Relaxed surfaces of Pd3P (Pnma)

Miller indices refer to the conventional cell with roughly a = 6.0 Å, b = 7.4 Å, c = 5.2 Å. A slab's termination, or an adsorbate's site, needn't be the most stable one. Unless it was free, the lattice is the bulk crystal's, which may come from another functional.

A (110) slab (8 P and 24 Pd atoms), relaxed in RPBE:
32
Lattice="5.317 0 0 0 9.7413 0 0 0 22.732" pbc="T T F"
Pd 3.473 8.001 7.337
P 5.112 9.666 7.34
Pd 4.573 2.178 7.869
Pd 4.577 5.223 7.865
Pd 1.914 0.63 8.001
Pd 1.875 3.69 7.985
P 2.41 5.914 8.102
Pd 0.854 7.709 8.442
P 2.966 1.985 9.571
Pd 4.373 9.685 9.593
Pd 3.333 7.023 10.055
Pd 0.956 5.435 10.182
Pd 0.793 2.415 10.288
Pd 3.644 4.104 10.254
P 0.16 7.593 10.705
Pd 1.713 9.479 10.883
Pd 3.604 1.783 11.849
P 5.156 3.668 12.027
Pd 4.524 8.847 12.444
Pd 4.361 5.827 12.55
Pd 1.673 7.158 12.478
Pd 1.984 4.238 12.677
Pd 0.944 1.577 13.139
P 2.351 9.277 13.161
Pd 4.463 3.553 14.29
P 2.907 5.348 14.63
Pd 3.403 0.89 14.731
Pd 3.442 7.571 14.747
Pd 0.739 6.039 14.867
Pd 0.744 9.084 14.863
P 0.205 1.596 15.392
Pd 1.844 3.261 15.395

A (110) slab with O added as an adsorbate (1 O, 8 P and 24 Pd atoms), relaxed in RPBE with the first 18 atoms held:
33
Lattice="5.317 0 0 0 9.7413 0 0 0 22.732" pbc="T T F"
Pd 3.473 8.001 6.087
P 5.112 9.666 6.09
Pd 4.573 2.178 6.619
Pd 4.577 5.223 6.615
Pd 1.875 3.69 6.735
Pd 1.914 0.63 6.751
P 2.41 5.914 6.852
Pd 0.854 7.709 7.192
P 2.966 1.985 8.321
Pd 4.373 9.685 8.343
Pd 3.333 7.023 8.805
Pd 0.956 5.435 8.932
Pd 0.793 2.415 9.038
Pd 3.644 4.104 9.004
P 0.16 7.593 9.455
Pd 1.713 9.479 9.633
Pd 3.604 1.783 10.599
P 5.156 3.668 10.777
Pd 1.678 7.151 11.201
Pd 4.502 8.836 11.181
Pd 4.369 5.826 11.307
Pd 1.994 4.253 11.408
P 2.324 9.272 11.909
Pd 1.008 1.6 12.016
Pd 4.551 3.551 13.062
P 2.913 5.34 13.34
Pd 3.402 0.894 13.465
Pd 3.391 7.575 13.491
Pd 0.739 6.097 13.604
Pd 0.679 9.034 13.593
P 0.131 1.547 14.195
Pd 1.977 3.492 14.271
O 0.845 1.911 15.509

A (110) slab with O added as an adsorbate (1 O, 8 P and 24 Pd atoms), relaxed in RPBE with the first 18 atoms held:
33
Lattice="5.317 0 0 0 9.7413 0 0 0 22.732" pbc="T T F"
Pd 3.473 8.001 6.087
P 5.112 9.666 6.09
Pd 4.573 2.178 6.619
Pd 4.577 5.223 6.615
Pd 1.875 3.69 6.735
Pd 1.914 0.63 6.751
P 2.41 5.914 6.852
Pd 0.854 7.709 7.192
P 2.966 1.985 8.321
Pd 4.373 9.685 8.343
Pd 3.333 7.023 8.805
Pd 0.956 5.435 8.932
Pd 0.793 2.415 9.038
Pd 3.644 4.104 9.004
P 0.16 7.593 9.455
Pd 1.713 9.479 9.633
Pd 3.604 1.783 10.599
P 5.156 3.668 10.777
Pd 4.535 8.868 11.147
Pd 1.642 7.087 11.201
Pd 1.955 4.192 11.409
Pd 4.325 5.798 11.383
Pd 0.94 1.535 11.873
P 2.357 9.18 11.925
Pd 4.4 3.452 13.004
Pd 3.364 7.664 13.428
Pd 3.349 0.875 13.464
Pd 0.699 9.032 13.588
Pd 0.982 5.914 13.673
P 3.145 5.277 13.823
P 0.168 1.52 14.113
Pd 1.819 3.184 14.096
O 4.06 5.906 14.931

A (110) slab with O added as an adsorbate (1 O, 8 P and 24 Pd atoms), relaxed in RPBE with the first 18 atoms held:
33
Lattice="5.317 0 0 0 9.7413 0 0 0 22.732" pbc="T T F"
Pd 3.473 8.001 6.087
P 5.112 9.666 6.09
Pd 4.573 2.178 6.619
Pd 4.577 5.223 6.615
Pd 1.875 3.69 6.735
Pd 1.914 0.63 6.751
P 2.41 5.914 6.852
Pd 0.854 7.709 7.192
P 2.966 1.985 8.321
Pd 4.373 9.685 8.343
Pd 3.333 7.023 8.805
Pd 0.956 5.435 8.932
Pd 0.793 2.415 9.038
Pd 3.644 4.104 9.004
P 0.16 7.593 9.455
Pd 1.713 9.479 9.633
Pd 3.604 1.783 10.599
P 5.156 3.668 10.777
Pd 1.7 7.178 11.229
Pd 4.526 8.845 11.182
Pd 4.387 5.841 11.285
Pd 1.994 4.249 11.414
Pd 0.927 1.533 11.882
P 2.347 9.32 11.921
Pd 4.46 3.599 13.094
P 2.96 5.388 13.335
Pd 3.589 0.951 13.372
Pd 3.455 7.613 13.485
Pd 0.779 6.001 13.599
Pd 0.778 9.106 13.653
Pd 1.788 3.126 14.007
P 0.202 1.558 14.536
O 0.176 1.375 16.036
